Relaxed structures: Fm-3m Ca(100) on Fm-3m LiBr(100)

1 cell of Ca(100) on 1 of LiBr(100), with [01-1] along [011]; the film is strained by −2.0% and −2.0% in the plane and +2.4% along its normal. The learned potential PET-MAD placed the film on the substrate, for up to three pairs of terminations. DFT then relaxed up to 6 Å on each side of the interface, with the rest of the substrate held and the rest of the film rigid, and the same atoms of each slab alone.

The interface (7 Br, 5 Ca and 7 Li atoms), relaxed in r2SCAN+rVV10:
19
Lattice="3.8478 0 0 0 3.8478 0 0 0 44.8" pbc="T T F"
Br 1.925 1.92 7.014
Li 0.002 0.001 7.249
Li 1.936 1.931 9.728
Br 0.002 3.845 9.812
Li 0 0 12.495
Br 1.924 1.924 12.495
Br 0 0 15.215
Li 1.924 1.924 15.215
Li 0 0 17.936
Br 1.924 1.924 17.936
Li 1.923 1.923 20.595
Br 0 3.847 20.657
Br 1.924 1.923 23.34
Li 0.001 3.846 23.48
Ca 1.925 1.923 26.336
Ca 0.001 3.847 29.064
Ca 1.925 1.923 31.855
Ca 3.847 3.843 34.694
Ca 1.923 1.917 37.473

The slab of Fm-3m LiBr(100) alone (7 Br and 7 Li atoms), relaxed in r2SCAN+rVV10:
14
Lattice="3.8478 0 0 0 3.8478 0 0 0 30.24" pbc="T T F"
Br 1.925 1.92 6.925
Li 0.002 0.001 7.16
Li 1.936 1.931 9.638
Br 0.002 3.845 9.722
Li 0 0 12.405
Br 1.924 1.924 12.405
Br 0 0 15.126
Li 1.924 1.924 15.126
Li 0 0 17.847
Br 1.924 1.924 17.847
Br 0.001 0.002 20.525
Li 1.926 1.93 20.61
Li 0.006 0.006 23.085
Br 1.926 1.928 23.315

The strained slab of Fm-3m Ca(100) alone (5 Ca atoms), relaxed in r2SCAN+rVV10:
5
Lattice="3.8478 0 0 0 3.8478 0 0 0 25.6" pbc="T T F"
Ca 1.949 1.899 7.197
Ca 0.022 3.827 9.954
Ca 1.95 1.906 12.786
Ca 0.024 3.826 15.625
Ca 1.948 1.9 18.404
